Relaxed point defects in NaSiTaO5 (C2/c)

Each is one defect in a periodic cell, named by the atoms that it adds and removes. Nearby atoms may have rearranged, and its site needn't be the most stable one. Unless it was free, the lattice is the bulk crystal's, which may come from another functional.

One O vacancy (Na10O49Si10Ta10, charge +2), loosely relaxed in r2SCAN:
79
Lattice="6.5435 4.3263 -6.6514 7.0481 4.3263 6.6099 10.1937 -4.3263 -0.0311" pbc="T T T"
Si 12.591 1.571 -5.058
Na 9.128 2.853 -4.867
O 13.532 0.566 -4.155
O 11.585 2.485 -4.15
O 4.743 2.593 -4.213
O 9.973 4.867 -4.01
Ta 11.8 4.335 -3.4
Ta 15.041 -0.141 -3.122
O 13.59 3.735 -2.761
O 6.723 3.774 -2.702
O 10.107 -0.606 -2.627
O 8.602 1.835 -2.575
O 15.409 1.754 -2.626
O 12.018 6.162 -2.594
Na 14.667 5.68 -2.104
Na 10.967 1.443 -1.765
Si 14.393 2.74 -1.753
Si 21.194 2.771 -1.757
O 7.534 -0.623 -1.7
Na 17.77 1.47 -1.668
Si 7.595 2.78 -1.705
O 11.038 3.683 -1.716
O 17.795 3.694 -1.675
Si 10.93 -1.574 -1.614
O 14.285 -0.77 -1.635
Na 3.974 1.374 -1.293
O 13.379 1.755 -0.922
O 16.738 6.149 -0.864
O 9.986 6.153 -0.862
O 6.574 1.852 -0.826
O 15.229 3.732 -0.774
O 9.92 -2.561 -0.74
O 8.438 3.79 -0.74
O 22.028 3.757 -0.718
O 4.995 -0.568 -0.63
O 11.751 -0.559 -0.641
Ta 10.256 4.303 -0.122
Ta 6.806 0.03 -0.042
Ta 16.956 4.344 -0.017
Ta 13.495 0.055 0.101
O 15.338 0.539 0.644
O 8.6 0.568 0.624
O 11.997 4.921 0.609
O 18.778 4.906 0.59
O 7.075 -1.809 0.744
O 17.2 2.5 0.729
O 13.74 -1.822 0.791
O 1.639 0.575 0.767
O 10.454 2.522 0.752
O 13.831 6.921 0.824
Na 19.737 2.915 1.257
O 6.015 0.655 1.621
Si 9.427 1.573 1.602
Si 16.193 1.555 1.607
O 9.464 5.031 1.582
O 16.192 4.956 1.618
Si 12.812 5.904 1.609
Na 9.376 -1.428 1.651
O 12.751 0.693 1.663
Si 2.556 1.556 1.716
Na 6.035 2.884 1.661
Na 12.693 2.922 1.819
O 8.418 2.557 2.437
O 11.74 -1.822 2.549
O 15.171 2.5 2.469
O 10.21 0.587 2.648
O 17.063 0.578 2.59
O 13.618 4.922 2.614
Ta 8.709 4.411 3.151
Ta 15.396 4.306 3.274
Ta 11.985 -0.002 3.375
O 13.819 -0.533 3.935
O 10.42 3.792 3.956
O 12.251 1.837 4.101
O 19.005 1.765 4.181
O 7.893 3.553 4.869
Na 14.581 1.475 4.976
Si 11.229 2.784 4.96
Ta 7.161 4.183 6.36

One Ta vacancy (Na10O50Si10Ta9, charge -5), loosely relaxed in r2SCAN:
79
Lattice="6.5435 4.3263 -6.6514 7.0481 4.3263 6.6099 10.1937 -4.3263 -0.0311" pbc="T T T"
Na 8.716 3.136 -5.695
Si 12.574 1.531 -4.963
O 16.113 0.659 -4.895
O 4.814 2.436 -4.089
O 13.383 0.477 -4.043
O 11.621 2.466 -4.044
O 10.012 4.931 -4.041
Ta 15.268 -0.012 -3.526
Ta 8.368 0 -3.342
Ta 11.706 4.338 -3.298
O 10.213 -0.406 -2.724
O 13.549 3.878 -2.612
O 8.515 1.788 -2.487
O 15.352 1.842 -2.539
O 6.772 3.796 -2.542
O 11.893 6.117 -2.431
Si 10.956 -1.471 -1.669
O 7.589 -0.691 -1.679
O 14.41 -0.653 -1.66
Na 11.041 1.473 -1.699
Si 14.376 2.817 -1.701
O 10.908 3.639 -1.714
O 17.76 3.764 -1.723
Na 17.597 1.489 -1.639
Si 7.503 2.709 -1.611
Si 20.971 2.668 -1.594
Na 3.922 1.444 -1.397
Na 13.995 5.893 -1.362
O 9.66 5.884 -1.047
O 16.726 6.193 -0.892
O 9.876 -2.163 -0.801
O 6.454 1.738 -0.816
O 13.322 1.908 -0.838
O 5.032 -0.645 -0.676
O 11.903 -0.479 -0.726
O 15.22 3.758 -0.667
O 8.306 3.563 -0.498
O 21.417 3.457 -0.321
Ta 13.695 0.057 -0.111
Ta 16.979 4.4 -0.054
Ta 6.807 -0.075 -0.018
Ta 10.089 4.27 0.039
O 2.366 0.871 0.249
O 15.478 0.764 0.425
O 8.565 0.568 0.593
O 18.752 4.972 0.603
O 17.33 2.588 0.744
O 11.881 4.805 0.654
O 13.907 6.49 0.727
O 7.059 -1.866 0.82
O 10.464 2.418 0.763
O 14.125 -1.558 0.973
Na 9.789 -1.567 1.289
Na 19.864 2.882 1.324
Si 16.282 1.617 1.538
Si 2.813 1.658 1.522
O 12.876 0.688 1.642
Si 9.409 1.51 1.628
Na 6.19 2.839 1.561
Na 12.744 2.853 1.626
O 9.375 4.978 1.587
O 16.196 5.017 1.606
Si 12.828 5.797 1.596
O 6.025 0.564 1.651
O 11.892 -1.79 2.359
O 15.269 2.538 2.414
O 10.236 0.449 2.54
O 17.013 0.53 2.469
O 8.433 2.485 2.464
O 13.571 4.733 2.651
Ta 12.079 -0.011 3.226
Ta 8.517 4.339 3.451
O 13.773 -0.605 3.968
O 12.164 1.86 3.971
O 18.971 1.89 4.018
O 10.401 3.849 3.971
O 7.672 3.666 4.817
Si 11.211 2.795 4.89
Na 15.066 1.193 5.618

One Ta vacancy (Na10O50Si10Ta9, charge -4, atomic moments summing to 0.8 μB), loosely relaxed in r2SCAN:
79
Lattice="6.5435 4.3263 -6.6514 7.0481 4.3263 6.6099 10.1937 -4.3263 -0.0311" pbc="T T T"
Na 8.716 3.162 -5.677
Si 12.576 1.524 -4.972
O 16.093 0.651 -4.923
O 4.785 2.444 -4.089
O 11.614 2.457 -4.058
O 9.996 4.886 -4.111
O 13.381 0.476 -4.043
Ta 15.269 0.011 -3.524
Ta 8.369 0.001 -3.342
Ta 11.692 4.317 -3.319
O 10.206 -0.437 -2.707
O 15.353 1.851 -2.554
O 6.778 3.787 -2.576
O 13.53 3.865 -2.621
O 8.528 1.783 -2.485
O 11.881 6.11 -2.476
Si 11.016 -1.465 -1.681
O 7.602 -0.705 -1.681
O 14.424 -0.641 -1.659
Na 11.037 1.477 -1.691
Si 14.374 2.821 -1.706
O 10.884 3.651 -1.727
O 17.754 3.76 -1.717
Na 17.603 1.476 -1.612
Si 7.501 2.708 -1.629
Si 21.001 2.653 -1.599
Na 3.936 1.459 -1.425
Na 14.03 5.88 -1.422
O 9.671 5.91 -1.028
O 16.724 6.197 -0.885
O 9.909 -2.168 -0.795
O 6.459 1.73 -0.835
O 13.335 1.908 -0.827
O 5.021 -0.629 -0.667
O 11.916 -0.472 -0.726
O 15.217 3.771 -0.679
O 8.285 3.578 -0.511
O 21.543 3.394 -0.313
Ta 13.72 0.063 -0.108
Ta 16.982 4.397 -0.058
Ta 6.803 -0.071 -0.015
Ta 10.064 4.263 0.035
O 2.247 0.932 0.24
O 15.499 0.749 0.439
O 8.568 0.555 0.607
O 18.764 4.955 0.593
O 11.867 4.798 0.653
O 13.873 6.497 0.72
O 7.06 -1.871 0.811
O 10.449 2.418 0.754
O 17.325 2.596 0.762
O 14.115 -1.583 0.955
Na 9.757 -1.555 1.345
Na 19.847 2.867 1.353
Si 2.786 1.673 1.526
Na 6.182 2.85 1.538
O 6.031 0.566 1.644
Si 9.411 1.505 1.633
Si 16.283 1.619 1.556
Na 12.748 2.85 1.618
O 9.36 4.967 1.586
O 16.182 5.033 1.606
Si 12.766 5.792 1.607
O 12.9 0.675 1.654
O 11.905 -1.784 2.403
O 15.257 2.544 2.412
O 10.255 0.461 2.547
O 17.006 0.538 2.503
O 8.432 2.475 2.482
O 13.579 4.766 2.632
Ta 12.093 0.009 3.246
Ta 8.516 4.316 3.451
O 13.79 -0.558 4.039
O 12.17 1.869 3.984
O 18.998 1.883 4.015
O 10.403 3.851 3.969
Si 11.208 2.802 4.898
O 7.692 3.676 4.852
Na 15.069 1.165 5.601

One Si vacancy (Na10O50Si9Ta10, charge -4), relaxed in r2SCAN:
79
Lattice="6.5435 4.3263 -6.6514 7.0481 4.3263 6.6099 10.1937 -4.3263 -0.0311" pbc="T T T"
Na 9.256 2.861 -5.182
O 15.967 0.676 -5.01
Si 12.565 1.564 -5.018
O 11.518 2.516 -4.229
O 4.751 2.554 -4.115
O 9.986 4.832 -4.068
O 13.405 0.619 -3.986
Ta 15.205 0.06 -3.369
Ta 11.756 4.295 -3.325
O 13.551 3.699 -2.705
O 10.078 -0.562 -2.646
O 6.773 3.807 -2.634
O 11.967 6.136 -2.608
O 8.535 1.814 -2.522
O 15.44 1.837 -2.505
O 7.406 -0.676 -1.823
Si 10.986 -1.558 -1.722
O 14.371 -0.584 -1.697
Na 17.972 1.442 -1.738
Si 14.405 2.789 -1.677
Si 21.152 2.769 -1.749
O 10.94 3.658 -1.746
Na 4.096 1.466 -1.635
Si 7.559 2.784 -1.633
O 17.926 3.65 -1.578
Na 10.373 1.296 -0.917
O 9.947 6.171 -0.876
O 9.964 -2.499 -0.84
O 6.502 1.855 -0.817
O 15.238 3.841 -0.775
O 16.813 6.129 -0.847
O 11.783 -0.55 -0.701
O 4.954 -0.53 -0.691
O 13.446 1.863 -0.745
O 8.435 3.731 -0.666
O 22.038 3.725 -0.728
Ta 6.901 0.035 0.002
Ta 13.569 0.016 -0.029
Ta 10.262 4.249 0.048
Ta 17.021 4.308 -0.041
O 8.645 0.351 0.28
O 12.024 5.08 0.53
O 1.809 0.596 0.619
O 7.027 -1.88 0.717
O 15.373 0.497 0.69
O 17.156 2.478 0.749
O 18.801 4.82 0.681
O 13.832 -1.827 0.753
O 10.751 2.696 0.784
O 13.914 6.931 0.886
Na 9.462 -1.355 1.503
O 12.726 0.588 1.596
Si 2.627 1.545 1.646
Si 16.145 1.563 1.649
O 9.39 5.027 1.612
O 16.2 4.953 1.609
Si 12.825 5.959 1.602
O 6.078 0.585 1.665
Na 19.64 2.869 1.678
Na 5.922 2.836 1.751
Na 12.748 2.855 1.769
O 15.076 2.543 2.391
O 11.816 -1.886 2.517
O 8.06 2.693 2.456
O 13.585 4.916 2.58
O 16.951 0.72 2.75
O 10.139 0.278 2.927
Ta 8.574 4.239 3.177
Ta 11.877 0.005 3.276
Ta 15.359 4.333 3.276
O 13.862 -0.523 3.917
O 10.368 3.715 3.909
O 19.08 1.892 4.047
Na 8.421 1.265 4.123
O 12.246 1.835 4.051
Na 14.571 1.435 4.93
Si 11.246 2.797 4.922
O 7.896 3.673 4.998
Ta 7.078 4.308 6.55

One Si vacancy (Na10O50Si9Ta10, charge -3, atomic moments summing to 0.8 μB), loosely relaxed in r2SCAN:
79
Lattice="6.5435 4.3263 -6.6514 7.0481 4.3263 6.6099 10.1937 -4.3263 -0.0311" pbc="T T T"
Na 9.24 2.873 -5.2
O 15.961 0.675 -5.017
Si 12.554 1.563 -5.003
O 11.509 2.528 -4.224
O 4.749 2.548 -4.073
O 10.025 4.829 -4.099
O 13.417 0.643 -3.976
Ta 8.373 0.048 -3.364
Ta 15.221 0.078 -3.366
Ta 11.744 4.281 -3.27
O 10.116 -0.56 -2.666
O 13.553 3.696 -2.703
O 6.784 3.813 -2.636
O 11.965 6.129 -2.601
O 8.558 1.833 -2.516
O 15.453 1.842 -2.487
Na 4.075 1.489 -1.793
Si 10.992 -1.569 -1.714
O 7.552 -0.642 -1.703
O 14.376 -0.576 -1.698
Na 17.975 1.446 -1.729
Si 14.407 2.789 -1.666
Si 21.146 2.764 -1.742
O 10.941 3.661 -1.72
Si 7.567 2.793 -1.632
O 17.919 3.659 -1.589
Na 10.488 1.356 -1.026
O 9.952 6.154 -0.87
O 9.967 -2.513 -0.842
O 4.956 -0.51 -0.755
O 6.498 1.854 -0.829
O 15.24 3.848 -0.765
O 16.833 6.136 -0.835
O 11.782 -0.558 -0.691
O 13.438 1.864 -0.744
O 8.424 3.738 -0.653
O 22.038 3.719 -0.729
Ta 17.04 4.286 -0.059
Ta 6.718 0.034 -0.023
Ta 13.577 0.005 -0.04
O 8.653 0.305 0.101
Ta 10.232 4.257 0.097
O 1.808 0.583 0.621
O 12.013 5.038 0.604
O 6.969 -1.855 0.7
O 13.841 -1.831 0.745
O 15.36 0.51 0.708
O 18.79 4.809 0.71
O 17.141 2.487 0.773
O 10.703 2.669 0.777
O 13.895 6.914 0.907
Na 9.483 -1.379 1.447
O 12.728 0.595 1.589
Si 2.636 1.539 1.634
O 9.363 5.036 1.637
O 16.198 4.979 1.616
O 6.136 0.601 1.671
Si 16.127 1.571 1.672
Na 12.753 2.863 1.701
Si 12.82 5.944 1.653
Na 5.87 2.859 1.825
Na 19.606 2.881 1.8
O 15.074 2.566 2.429
O 8.046 2.68 2.435
O 11.83 -1.895 2.514
O 13.596 4.911 2.649
O 16.927 0.715 2.771
O 10.145 0.266 2.881
Ta 11.89 -0.001 3.238
Ta 8.533 4.224 3.187
O 13.857 -0.531 3.919
O 10.352 3.705 3.891
O 12.259 1.838 4.04
Na 8.422 1.254 4.116
O 19.081 1.879 4.052
Na 14.612 1.436 4.919
Si 11.224 2.773 4.877
O 7.894 3.641 5.002
Ta 7.075 4.286 6.556

One interstitial O atom (Na10O51Si10Ta10, charge -2), loosely relaxed in r2SCAN:
81
Lattice="6.5435 4.3263 -6.6514 7.0481 4.3263 6.6099 10.1937 -4.3263 -0.0311" pbc="T T T"
O 16.009 0.583 -4.986
Si 12.583 1.566 -5.033
Na 9.151 2.88 -4.973
O 4.739 2.487 -4.164
O 11.554 2.499 -4.138
O 13.418 0.569 -4.042
O 9.973 4.898 -3.99
Ta 11.792 4.334 -3.38
Ta 15.213 -0.071 -3.322
Ta 8.365 0.024 -3.3
O 10.19 -0.534 -2.687
O 13.597 3.786 -2.71
O 15.41 1.821 -2.551
O 6.706 3.716 -2.561
O 11.995 6.204 -2.601
O 8.585 1.808 -2.453
Na 17.815 1.512 -1.897
Si 21.177 2.838 -1.766
Na 14.454 5.799 -1.762
Si 10.996 -1.55 -1.706
O 7.619 -0.649 -1.677
O 14.318 -0.622 -1.704
Na 10.951 1.488 -1.658
Si 14.389 2.777 -1.702
O 11.071 3.728 -1.699
O 17.727 3.746 -1.743
Na 4.035 1.445 -1.559
Si 7.536 2.68 -1.45
O 6.214 1.62 -1.279
O 9.986 -2.51 -0.853
O 8.464 4.008 -0.916
O 13.358 1.841 -0.844
O 22.024 3.814 -0.764
O 10.01 6.227 -0.821
O 16.755 6.157 -0.835
O 11.815 -0.567 -0.691
O 15.198 3.767 -0.693
O 5.004 -0.582 -0.57
Ta 10.162 4.357 -0.103
Ta 10.199 -4.299 -0.032
Ta 13.592 0.019 -0.028
Ta 6.872 0.167 -0.039
Ta 16.996 4.334 -0.024
O 7.828 2.026 0.198
O 15.4 0.561 0.607
O 10.32 2.482 0.591
O 11.988 4.873 0.617
O 18.778 4.856 0.626
O 6.985 -1.836 0.708
O 1.809 0.588 0.664
O 13.832 6.827 0.733
O 13.833 -1.799 0.792
O 8.7 0.06 0.83
O 17.24 2.501 0.75
Si 9.19 1.544 1.381
O 6.004 0.639 1.641
O 12.843 0.667 1.615
Si 16.221 1.552 1.616
Na 12.762 2.89 1.618
O 9.428 4.906 1.625
O 16.225 4.973 1.619
Si 12.818 5.868 1.59
Si 2.612 1.581 1.676
Na 19.604 2.846 1.655
Na 6.025 2.866 1.707
Na 9.416 -1.566 1.962
O 11.781 -1.797 2.497
O 10.295 0.729 2.521
O 15.217 2.508 2.471
O 17.054 0.54 2.584
O 8.431 2.45 2.59
O 13.664 4.871 2.557
Ta 11.927 0.108 3.249
Ta 8.656 4.266 3.279
O 13.779 -0.496 3.934
O 19.053 1.826 4.035
O 10.439 3.797 3.997
O 12.272 1.866 4.122
Si 11.261 2.808 5.01
O 7.87 3.706 4.97
Na 14.474 1.491 5.155

One interstitial O atom (Na10O51Si10Ta10, charge -1, atomic moments summing to 0.9 μB), loosely relaxed in r2SCAN:
81
Lattice="6.5435 4.3263 -6.6514 7.0481 4.3263 6.6099 10.1937 -4.3263 -0.0311" pbc="T T T"
O 16.005 0.611 -4.998
Si 12.578 1.604 -5.046
Na 9.134 2.865 -4.861
O 4.741 2.498 -4.183
O 13.401 0.581 -4.067
O 11.546 2.503 -4.131
O 9.99 4.912 -3.943
Ta 15.155 -0.045 -3.366
Ta 8.372 -0.005 -3.303
Ta 11.808 4.319 -3.348
O 10.19 -0.548 -2.682
O 13.619 3.783 -2.726
O 15.41 1.819 -2.578
O 6.709 3.755 -2.635
O 12.048 6.181 -2.56
O 8.591 1.814 -2.483
Na 17.81 1.479 -1.929
Si 10.999 -1.547 -1.689
O 14.342 -0.628 -1.702
Si 14.408 2.775 -1.715
Si 21.23 2.806 -1.725
O 11.113 3.694 -1.661
O 17.812 3.704 -1.699
Na 14.423 5.801 -1.693
O 7.656 -0.653 -1.643
O 6.165 1.482 -1.553
Na 10.948 1.47 -1.644
Si 7.513 2.737 -1.608
Na 3.908 1.429 -1.423
O 8.527 3.951 -0.976
O 16.744 6.128 -0.869
O 10 -2.501 -0.818
O 13.382 1.843 -0.838
O 10.031 6.211 -0.804
O 11.825 -0.559 -0.688
O 15.223 3.757 -0.704
O 22.044 3.805 -0.731
O 4.984 -0.611 -0.574
Ta 6.789 0.169 -0.083
Ta 10.17 4.34 -0.096
Ta 0.042 0.014 0.017
Ta 13.61 0.02 -0.029
O 7.164 2.25 -0.011
Ta 17.006 4.332 -0.025
O 15.391 0.568 0.634
O 12.001 4.86 0.618
O 18.793 4.909 0.591
O 7.019 -1.77 0.748
O 1.847 0.563 0.682
O 10.304 2.474 0.678
O 13.848 6.82 0.748
O 13.844 -1.814 0.788
O 8.613 0.376 0.763
O 17.251 2.502 0.767
Na 12.876 2.882 1.531
O 5.967 0.621 1.629
O 12.815 0.65 1.622
Si 9.382 1.512 1.629
Si 16.231 1.555 1.625
Na 19.621 2.852 1.56
O 9.417 4.914 1.617
O 16.243 4.954 1.635
Si 12.818 5.86 1.592
Si 2.635 1.569 1.694
Na 9.316 -1.49 1.793
Na 5.951 2.875 1.846
O 11.804 -1.81 2.511
O 15.206 2.502 2.475
O 17.053 0.555 2.614
O 8.414 2.467 2.553
O 13.675 4.865 2.559
O 10.292 0.621 2.655
Ta 12.049 0.042 3.31
Ta 8.658 4.308 3.284
O 13.858 -0.533 3.929
O 10.438 3.773 3.977
O 12.297 1.84 4.129
O 19.062 1.829 4.054
Si 11.253 2.775 4.985
O 7.878 3.714 4.968
Na 14.575 1.49 5.151

One interstitial Na atom (Na11O50Si10Ta10, charge +1), loosely relaxed in r2SCAN:
81
Lattice="6.5435 4.3263 -6.6514 7.0481 4.3263 6.6099 10.1937 -4.3263 -0.0311" pbc="T T T"
O 15.961 0.63 -5.039
Si 12.577 1.562 -5.026
Na 9.183 2.826 -4.987
O 11.564 2.535 -4.18
O 4.754 2.485 -4.139
O 13.385 0.559 -4.029
O 10.033 4.914 -4.043
Ta 15.181 -0.003 -3.395
Ta 11.818 4.356 -3.388
O 6.807 3.774 -2.753
O 10.15 -0.594 -2.712
O 8.656 1.809 -2.663
O 13.585 3.773 -2.725
O 15.419 1.821 -2.592
O 11.986 6.146 -2.467
Na 11 1.461 -1.87
Na 17.817 1.445 -1.775
Si 7.632 2.74 -1.815
Si 10.974 -1.563 -1.704
O 7.604 -0.621 -1.676
O 14.422 -0.626 -1.714
Na 4.24 1.469 -1.652
Si 14.415 2.778 -1.732
O 11 3.712 -1.733
O 17.818 3.676 -1.714
Na 14.419 5.788 -1.698
Si 21.153 2.744 -1.612
O 6.603 1.8 -0.944
O 16.769 6.139 -0.86
O 9.984 -2.511 -0.817
O 13.399 1.837 -0.847
O 9.922 6.125 -0.768
O 11.802 -0.529 -0.747
O 8.436 3.686 -0.742
O 15.236 3.771 -0.743
O 5.035 -0.585 -0.649
O 21.967 3.75 -0.637
Ta 13.576 0.006 -0.106
Ta 17.014 4.315 -0.062
Ta 6.807 0.009 -0.026
Ta 10.243 4.272 -0.05
Ta 13.602 8.623 -0.04
O 15.421 0.475 0.613
O 8.587 0.602 0.628
O 11.989 4.87 0.614
O 18.807 4.903 0.581
O 13.782 -1.846 0.69
O 1.796 0.498 0.657
O 17.242 2.469 0.717
O 13.84 6.8 0.746
O 7.064 -1.795 0.793
O 10.489 2.468 0.769
Na 6.988 3.097 0.891
Na 19.639 2.83 1.537
Na 9.417 -1.476 1.593
O 12.902 0.566 1.641
O 6.042 0.792 1.623
Si 2.604 1.525 1.614
Si 9.469 1.527 1.636
Si 16.23 1.524 1.577
Na 12.82 2.822 1.608
O 9.382 4.881 1.597
O 16.221 4.904 1.59
Si 12.818 5.86 1.612
Na 15.236 -1.148 2.361
O 15.198 2.449 2.445
O 11.815 -1.849 2.478
O 8.484 2.476 2.528
O 10.271 0.495 2.593
O 17.038 0.483 2.553
O 13.632 4.845 2.593
Ta 15.414 4.269 3.235
Ta 12.031 -0.022 3.285
Ta 8.675 4.331 3.317
O 13.833 -0.583 3.997
O 19.05 1.823 4.041
O 10.436 3.796 3.99
O 12.25 1.821 4.057
O 7.792 3.696 4.921
Na 14.6 1.458 5.046
Si 11.254 2.763 4.953

One interstitial Ta atom (Na10O50Si10Ta11, charge +5), loosely relaxed in r2SCAN:
81
Lattice="6.5435 4.3263 -6.6514 7.0481 4.3263 6.6099 10.1937 -4.3263 -0.0311" pbc="T T T"
Na 9.239 2.888 -5.051
O 16.021 0.544 -5.047
Si 12.657 1.559 -4.992
O 13.416 0.438 -4.085
O 11.65 2.484 -4.108
O 10.016 4.902 -4.024
Ta 15.215 -0.09 -3.504
Ta 11.799 4.354 -3.378
Ta 8.53 0.059 -3.179
O 6.723 3.763 -2.657
O 13.664 3.859 -2.726
O 10.219 -0.555 -2.607
O 15.393 1.755 -2.642
O 8.547 1.86 -2.553
O 12.022 6.187 -2.611
Na 17.71 1.483 -1.852
Si 14.414 2.75 -1.857
O 7.505 -0.636 -1.776
O 17.615 3.735 -1.779
Na 14.443 5.818 -1.812
O 14.352 -0.639 -1.704
Na 11.066 1.488 -1.653
Si 7.506 2.781 -1.652
Si 21.229 2.798 -1.738
O 11.01 3.711 -1.731
Si 11.032 -1.607 -1.645
Na 4.219 1.424 -1.612
O 13.319 1.931 -0.88
O 9.992 -2.529 -0.811
O 6.534 1.796 -0.816
O 10.112 6.143 -0.755
O 16.667 6.109 -0.753
O 8.335 3.823 -0.695
O 22.054 3.787 -0.746
O 11.827 -0.58 -0.626
O 4.972 -0.623 -0.49
O 15.089 3.546 -0.503
Ta 10.106 4.265 -0.157
Ta 13.623 -0.099 -0.134
Ta 6.783 -0.027 0.013
Ta 17.147 4.385 0.066
O 15.298 0.854 0.5
O 10.342 2.427 0.548
O 18.877 4.942 0.536
O 8.585 0.477 0.576
O 1.839 0.604 0.625
O 12.296 4.41 0.579
O 13.877 6.696 0.623
O 17.423 2.505 0.681
O 7.126 -1.842 0.78
O 13.887 -1.721 0.841
Ta 13.806 2.884 0.941
Na 9.522 -1.505 1.486
O 12.925 1.339 1.546
Si 9.393 1.507 1.511
Si 16.393 1.554 1.486
Na 19.759 2.77 1.468
Si 12.928 5.715 1.487
O 6.062 0.642 1.634
O 16.299 4.927 1.646
Si 2.635 1.577 1.661
O 9.733 4.823 1.685
Na 6.03 2.833 1.81
O 15.306 2.575 2.27
O 13.784 4.506 2.315
O 11.843 -1.716 2.428
O 17.119 0.511 2.443
Na 11.46 3.157 2.417
O 11.961 6.62 2.439
O 10.379 0.619 2.459
O 8.493 2.49 2.461
Ta 8.684 4.327 3.26
Ta 11.978 0.029 3.391
O 13.769 -0.531 3.98
O 19.061 1.825 4.024
O 10.384 3.793 4.147
O 12.172 1.834 4.206
O 7.835 3.695 4.872
Si 11.173 2.76 5.125
Na 14.554 1.448 5.199
Ta 7.124 4.272 6.536

One interstitial Ta atom (Na10O50Si10Ta11, charge +4, atomic moments summing to 0.8 μB), loosely relaxed in r2SCAN:
81
Lattice="6.5435 4.3263 -6.6514 7.0481 4.3263 6.6099 10.1937 -4.3263 -0.0311" pbc="T T T"
Na 9.235 2.856 -5.079
O 16.021 0.577 -5.04
Si 12.637 1.545 -5.033
O 11.634 2.485 -4.155
O 13.427 0.465 -4.102
O 10.005 4.862 -4.032
Ta 15.217 -0.058 -3.473
Ta 11.794 4.327 -3.388
Ta 8.515 0.05 -3.219
O 13.624 3.822 -2.704
O 10.202 -0.555 -2.605
O 8.519 1.839 -2.58
O 15.401 1.783 -2.6
O 6.741 3.799 -2.63
O 11.995 6.174 -2.617
O 7.505 -0.649 -1.787
Na 17.753 1.49 -1.79
Si 14.426 2.775 -1.793
O 17.657 3.76 -1.804
O 14.334 -0.638 -1.746
Si 7.513 2.777 -1.654
Si 21.21 2.796 -1.749
O 11 3.682 -1.737
Na 14.387 5.802 -1.738
Si 11.032 -1.589 -1.638
Na 11.054 1.46 -1.568
Na 4.183 1.431 -1.509
O 9.983 -2.516 -0.811
O 6.518 1.793 -0.835
O 13.374 1.887 -0.819
O 10.035 6.148 -0.812
O 16.681 6.115 -0.757
O 22.035 3.745 -0.715
O 8.388 3.75 -0.672
O 11.841 -0.589 -0.616
O 4.999 -0.633 -0.509
O 15.072 3.658 -0.514
Ta 13.675 -0.157 -0.105
Ta 10.152 4.3 -0.149
Ta 6.808 -0.021 -0.005
Ta 17.094 4.346 0.014
O 15.451 0.536 0.508
O 8.61 0.559 0.531
O 12.214 4.621 0.503
O 18.844 4.91 0.528
O 1.831 0.582 0.616
O 10.462 2.475 0.638
O 17.357 2.458 0.622
O 13.941 6.755 0.651
O 7.122 -1.849 0.753
O 13.911 -1.834 0.778
Ta 13.666 2.819 1.03
Na 9.517 -1.485 1.491
Si 9.443 1.539 1.518
Si 16.356 1.493 1.458
Na 19.72 2.797 1.487
Si 12.944 5.782 1.465
O 6.088 0.626 1.636
O 12.986 1.071 1.552
Si 2.644 1.541 1.646
O 16.312 4.899 1.644
O 9.687 4.856 1.687
Na 6.074 2.836 1.756
O 15.256 2.501 2.241
O 13.767 4.563 2.301
O 11.886 -1.72 2.409
O 10.351 0.556 2.443
O 11.979 6.676 2.434
O 17.119 0.555 2.507
O 8.523 2.507 2.464
Na 11.484 3.513 2.471
Ta 12.006 0.049 3.325
Ta 8.652 4.342 3.287
O 13.791 -0.496 3.975
O 19.067 1.836 4.045
O 12.142 1.88 4.116
O 10.35 3.83 4.201
O 7.791 3.692 4.876
Si 11.175 2.763 5.11
Na 14.588 1.446 5.181
Ta 7.106 4.295 6.553

One interstitial Si atom (Na10O50Si11Ta10, charge +4), loosely relaxed in r2SCAN:
81
Lattice="6.5435 4.3263 -6.6514 7.0481 4.3263 6.6099 10.1937 -4.3263 -0.0311" pbc="T T T"
Ta 16.682 0.035 -6.593
Si 12.52 1.563 -5.067
O 15.971 0.655 -4.975
Na 9.141 2.898 -5.014
O 4.698 2.495 -4.15
O 11.506 2.517 -4.194
O 13.345 0.623 -4.018
O 9.951 4.908 -4.029
Ta 11.765 4.352 -3.447
Ta 15.074 -0.002 -3.337
Ta 8.489 0.098 -3.329
O 10.236 -0.562 -2.71
O 6.701 3.743 -2.703
Na 17.599 1.511 -2.559
O 15.356 1.826 -2.583
O 13.486 3.783 -2.633
O 8.661 1.925 -2.477
O 11.849 6.042 -2.367
Na 11.26 1.39 -2.027
Si 10.951 -1.596 -1.664
O 7.654 -0.591 -1.705
O 14.299 -0.621 -1.726
Si 7.56 2.846 -1.684
Si 14.366 2.779 -1.694
O 10.915 3.591 -1.684
O 17.801 3.62 -1.705
Na 4.099 1.489 -1.566
Si 21.091 2.782 -1.638
Na 14.112 5.738 -1.459
O 9.893 -2.538 -0.854
O 16.797 6.226 -0.922
O 5.032 -0.468 -0.776
O 13.341 1.832 -0.832
O 11.775 -0.61 -0.665
O 6.668 1.914 -0.708
O 15.245 3.741 -0.697
O 8.286 4.101 -0.697
O 9.746 6.143 -0.73
O 21.946 3.695 -0.617
Ta 16.993 4.491 -0.197
Ta 6.839 -0.003 -0.086
Ta 13.528 0.009 -0.039
Ta 10.594 4.051 0.033
Si 18.639 1.219 0.088
O 15.347 0.535 0.596
O 1.771 0.586 0.599
O 17.404 2.16 0.57
O 18.771 4.826 0.591
O 6.975 -1.828 0.693
O 13.868 -1.827 0.701
O 8.591 0.491 0.686
O 12.158 4.834 0.674
O 13.869 6.853 0.797
O 10.445 2.398 0.855
O 9.294 5.009 1.402
Na 5.977 2.834 1.477
Na 9.398 -1.459 1.579
O 6.015 0.624 1.637
O 12.809 0.659 1.636
Si 16.158 1.468 1.613
Si 2.633 1.574 1.574
O 16.281 4.927 1.567
Si 9.356 1.461 1.717
Si 12.889 5.937 1.712
Na 13.066 2.852 1.892
Na 19.547 2.938 2.187
O 11.815 -1.754 2.365
O 8.355 2.507 2.448
O 15.313 2.576 2.4
O 17.033 0.501 2.566
O 10.198 0.537 2.734
O 13.712 4.958 2.697
Ta 12.029 0.021 3.264
Ta 8.534 4.219 3.415
O 10.409 3.787 3.827
O 13.77 -0.565 4.004
O 12.291 1.86 4.036
O 19.006 1.755 4.075
Si 11.287 2.855 4.839
Na 14.596 1.469 5.027
O 7.786 3.624 4.966
